Computed properties of YNbCN (P-6m2)

YNbCN was modelled from ScNbN2 (P63/mmc; itself a constructed crystal) by making a 2 + 2 superlattice of N and C (0001) planes (on the ordered crystal's own axes), then replacing Sc by Y.

VASP relaxed the cell in r2SCAN, with PBE PAW potentials (C, N, Y_sv, Nb_sv), a 520 eV cutoff, Gaussian smearing of 0.1 eV. A copy was also relaxed with PBEsol (VASP) and the machine-learned potential PET-MAD-S 1.6.

Computing times, on virtual CPUs of a shared Intel Xeon server
Method | k-points | One run
r2SCAN (VASP) | 13×13×3 | 3.5 min on 1 CPU
PBEsol (VASP) | 13×13×3 | 1.8 min on 1 CPU
TPSS (VASP) | 13×13×3 | 4.6 min on 1 CPU
PET-MAD-S 1.6 | n/a | under 1 s on 1 CPU
One run is the wall time to compute the 8-atom cell from scratch, at fixed geometry with those k-points, plus any analysis of its bands, orbitals and charges, which differs between methods.

The formation energy's elemental references include diamond-cubic C. The density of states is a broadened average over interpolated bands, and can be 20% or more from the value at the Fermi level itself.

data_YNbCN
_symmetry_space_group_name_H-M 'P-6m2'
_symmetry_Int_Tables_number 187
_cell_length_a 3.239
_cell_length_b 3.239
_cell_length_c 11.22
_cell_angle_alpha 90
_cell_angle_beta 90
_cell_angle_gamma 120
loop_
_atom_site_label
_atom_site_fract_x
_atom_site_fract_y
_atom_site_fract_z
C1 0.3333 0.6667 0.3853
N1 0.6667 0.3333 0.113
Y1 0 0 0.2492
Nb1 0.3333 0.6667 0
Nb2 0.6667 0.3333 0.5

Method | Formation energy (eV/atom) | Volume per atom (Å³) | Bulk modulus (GPa) | Density of states at E_F (states/eV per atom)
r2SCAN | −1.079 | 12.74 | n/a | 0.37
PBEsol | −1.009 | 12.42 | n/a | 0.43
PET-MAD-S 1.6 | −1.067 | 12.81 | 199 | n/a

It has no band gap in r2SCAN.

At 0 K, PET-MAD-S 1.6 finds no imaginary vibration in a supercell of 32 atoms.